Relaxed structures: I-42m Cu2WS4(001) on R3m MoS2(0001)

3 cells of Cu2WS4(001) on 10 of MoS2(0001), with [010] along [10-10]; the film is strained by +2.0% and −1.9% in the plane and +0.3% along its normal. The learned potential PET-MAD placed the film on the substrate, for up to three pairs of terminations. DFT then relaxed up to 6 Å on each side of the interface, with the rest of the substrate held and the rest of the film rigid, and the same atoms of each slab alone.

The interface (24 Cu, 40 Mo, 128 S and 12 W atoms), relaxed in r2SCAN+rVV10:
204
Lattice="0 5.5037 0 -15.8878 0 0 0 0 56" pbc="T T F"
S -14.301 0.926 6.71
S -11.123 0.926 6.71
S -7.946 0.926 6.71
S -4.768 0.926 6.71
S -1.591 0.926 6.71
S -12.712 3.678 6.71
S -9.535 3.678 6.71
S -6.357 3.678 6.71
S -3.18 3.678 6.71
S -0.002 3.678 6.71
Mo -12.713 0.008 8.265
Mo -9.535 0.008 8.265
Mo -6.358 0.008 8.265
Mo -3.18 0.008 8.265
Mo -0.003 0.008 8.265
Mo -14.302 2.76 8.265
Mo -11.124 2.76 8.265
Mo -7.946 2.76 8.265
Mo -4.769 2.76 8.265
Mo -1.591 2.76 8.265
S -14.301 0.927 9.819
S -11.123 0.927 9.819
S -7.946 0.927 9.819
S -4.768 0.927 9.819
S -1.591 0.927 9.819
S -12.712 3.679 9.819
S -9.535 3.679 9.819
S -6.357 3.679 9.819
S -3.179 3.679 9.819
S -0.002 3.679 9.819
S -12.71 0 12.854
S -9.533 0 12.854
S -6.355 0 12.854
S -3.178 0 12.854
S 0 0 12.854
S -14.299 2.752 12.854
S -11.121 2.752 12.854
S -7.944 2.752 12.854
S -4.766 2.752 12.854
S -1.589 2.752 12.854
Mo -12.71 1.835 14.408
Mo -9.533 1.835 14.408
Mo -6.355 1.835 14.408
Mo -3.178 1.835 14.408
Mo 0 1.835 14.408
Mo -14.299 4.586 14.408
Mo -11.121 4.586 14.408
Mo -7.944 4.586 14.408
Mo -4.766 4.586 14.408
Mo -1.589 4.586 14.408
S -12.71 0 15.963
S -9.533 0 15.963
S -6.355 0 15.963
S -3.178 0 15.963
S 0 0 15.963
S -14.299 2.752 15.963
S -11.121 2.752 15.963
S -7.944 2.752 15.963
S -4.766 2.752 15.963
S -1.589 2.752 15.963
S -12.71 1.835 19.056
S -9.533 1.835 19.056
S -6.355 1.835 19.056
S -3.178 1.835 19.056
S 0 1.835 19.056
S -14.299 4.586 19.056
S -11.121 4.586 19.056
S -7.944 4.586 19.056
S -4.766 4.586 19.056
S -1.589 4.586 19.056
Mo -14.299 0.917 20.61
Mo -11.121 0.917 20.61
Mo -7.944 0.917 20.61
Mo -4.766 0.917 20.61
Mo -1.589 0.917 20.61
Mo -12.71 3.669 20.61
Mo -9.533 3.669 20.61
Mo -6.355 3.669 20.61
Mo -3.178 3.669 20.61
Mo 0 3.669 20.61
S -12.71 1.835 22.166
S -9.533 1.835 22.166
S -6.355 1.835 22.166
S -3.178 1.835 22.166
S 0 1.835 22.166
S -14.299 4.586 22.166
S -11.121 4.586 22.166
S -7.944 4.586 22.166
S -4.766 4.586 22.166
S -1.589 4.586 22.166
S -14.296 0.917 25.185
S -11.117 0.918 25.183
S -7.939 0.913 25.189
S -4.762 0.919 25.191
S -1.585 0.913 25.19
S -15.884 3.662 25.188
S -12.707 3.669 25.186
S -9.528 3.664 25.187
S -6.352 3.669 25.19
S -3.172 3.668 25.192
Mo -12.706 0.002 26.738
Mo -14.294 2.749 26.742
Mo -11.118 2.75 26.741
Mo -7.94 2.745 26.745
Mo -1.585 2.744 26.747
Mo -4.763 2.755 26.744
Mo -15.882 5.496 26.742
Mo -9.532 5.498 26.741
Mo -6.351 5.502 26.745
Mo -3.173 5.502 26.744
S -14.293 0.918 28.297
S -11.12 0.921 28.294
S -7.944 0.906 28.298
S -4.761 0.929 28.296
S -1.582 0.905 28.297
S -15.882 3.659 28.301
S -12.704 3.68 28.296
S -9.529 3.661 28.3
S -6.353 3.672 28.3
S -3.174 3.672 28.302
S -12.717 2.197 31.387
S -7.411 2.209 31.398
S -2.14 2.231 31.42
S -15.496 5.121 31.393
S -10.19 5.096 31.39
S -4.881 5.078 31.414
Cu -14.104 0.912 32.687
W -11.454 0.896 32.688
Cu -8.806 0.908 32.676
W -6.157 0.892 32.694
Cu -3.511 0.905 32.699
W -0.863 0.922 32.702
Cu -11.452 3.649 32.683
Cu -6.152 3.646 32.708
Cu -0.856 3.675 32.701
S -15.471 2.227 33.983
S -10.186 2.207 33.975
S -4.896 2.196 33.996
S -12.73 5.093 33.969
S -7.44 5.094 33.972
S -2.126 5.113 33.992
S -12.829 2.356 36.519
S -7.533 2.356 36.519
S -2.237 2.356 36.519
S -15.373 4.976 36.516
S -10.077 4.976 36.516
S -4.781 4.976 36.516
Cu -14.101 0.917 37.808
Cu -8.806 0.917 37.808
Cu -3.51 0.917 37.808
W -14.101 3.667 37.804
Cu -11.453 3.663 37.806
W -8.805 3.667 37.804
Cu -6.157 3.663 37.806
W -3.509 3.667 37.804
Cu -0.861 3.663 37.806
S -15.369 2.361 39.097
S -10.073 2.361 39.097
S -4.777 2.361 39.097
S -12.832 4.973 39.095
S -7.537 4.973 39.095
S -2.241 4.973 39.095
S -12.725 2.224 41.584
S -7.429 2.224 41.584
S -2.133 2.224 41.584
S -15.477 5.108 41.587
S -10.181 5.108 41.587
S -4.885 5.108 41.587
Cu -14.101 0.911 42.873
W -11.453 0.915 42.872
Cu -8.805 0.911 42.873
W -6.157 0.915 42.872
Cu -3.509 0.911 42.873
W -0.861 0.915 42.872
Cu -11.454 3.669 42.875
Cu -6.158 3.669 42.875
Cu -0.862 3.669 42.875
S -15.48 2.221 44.162
S -10.184 2.221 44.162
S -4.889 2.221 44.162
S -12.721 5.113 44.165
S -7.425 5.113 44.165
S -2.129 5.113 44.165
S -12.835 2.359 46.705
S -7.539 2.359 46.705
S -2.243 2.359 46.705
S -15.373 4.97 46.706
S -10.077 4.97 46.706
S -4.781 4.97 46.706
Cu -14.101 0.916 47.987
Cu -8.805 0.916 47.987
Cu -3.509 0.916 47.987
W -14.102 3.666 48.003
Cu -11.455 3.662 47.992
W -8.806 3.666 48.003
Cu -6.159 3.662 47.992
W -3.51 3.666 48.003
Cu -0.863 3.662 47.992
S -15.373 2.356 49.289
S -10.077 2.356 49.289
S -4.781 2.356 49.289
S -12.831 4.974 49.29
S -7.535 4.974 49.29
S -2.239 4.974 49.29

The strained slab of I-42m Cu2WS4(001) alone (24 Cu, 48 S and 12 W atoms), relaxed in r2SCAN+rVV10:
84
Lattice="0 5.5037 0 -15.8878 0 0 0 0 32" pbc="T T F"
S -7.425 2.221 7.049
S -10.188 5.11 7.048
S -4.886 5.106 7.046
S -12.727 2.226 7.064
S -2.125 2.218 7.052
S -15.472 5.103 7.061
W -11.452 0.916 8.341
Cu -8.805 0.918 8.345
W -6.157 0.911 8.334
Cu -3.51 0.917 8.345
W -0.861 0.909 8.343
Cu -14.101 0.918 8.364
Cu -11.447 3.669 8.362
Cu -6.151 3.665 8.353
Cu -0.856 3.662 8.361
S -15.488 2.213 9.65
S -10.181 2.219 9.638
S -4.891 2.215 9.637
S -12.716 5.115 9.643
S -7.427 5.11 9.628
S -2.135 5.108 9.633
S -12.829 2.356 12.184
S -7.533 2.356 12.184
S -2.237 2.356 12.184
S -15.373 4.976 12.181
S -10.077 4.976 12.181
S -4.781 4.976 12.181
Cu -14.101 0.917 13.472
Cu -8.806 0.917 13.472
Cu -3.51 0.917 13.472
W -14.101 3.667 13.468
Cu -11.453 3.663 13.47
W -8.805 3.667 13.468
Cu -6.157 3.663 13.47
W -3.509 3.667 13.468
Cu -0.861 3.663 13.47
S -15.369 2.361 14.761
S -10.073 2.361 14.761
S -4.777 2.361 14.761
S -12.832 4.973 14.759
S -7.537 4.973 14.759
S -2.241 4.973 14.759
S -12.725 2.224 17.248
S -7.429 2.224 17.248
S -2.133 2.224 17.248
S -15.477 5.108 17.251
S -10.181 5.108 17.251
S -4.885 5.108 17.251
Cu -14.101 0.911 18.538
W -11.453 0.915 18.536
Cu -8.805 0.911 18.538
W -6.157 0.915 18.536
Cu -3.509 0.911 18.538
W -0.861 0.915 18.536
Cu -11.454 3.669 18.54
Cu -6.158 3.669 18.54
Cu -0.862 3.669 18.54
S -15.48 2.221 19.827
S -10.184 2.221 19.827
S -4.889 2.221 19.827
S -12.721 5.113 19.829
S -7.425 5.113 19.829
S -2.129 5.113 19.829
S -12.835 2.359 22.369
S -7.539 2.359 22.369
S -2.243 2.359 22.369
S -15.373 4.97 22.37
S -10.077 4.97 22.37
S -4.781 4.97 22.37
Cu -14.101 0.916 23.652
Cu -8.805 0.916 23.652
Cu -3.509 0.916 23.652
W -14.102 3.666 23.667
Cu -11.455 3.662 23.656
W -8.806 3.666 23.667
Cu -6.159 3.662 23.656
W -3.51 3.666 23.667
Cu -0.863 3.662 23.656
S -15.373 2.356 24.953
S -10.077 2.356 24.953
S -4.781 2.356 24.953
S -12.831 4.974 24.954
S -7.535 4.974 24.954
S -2.239 4.974 24.954
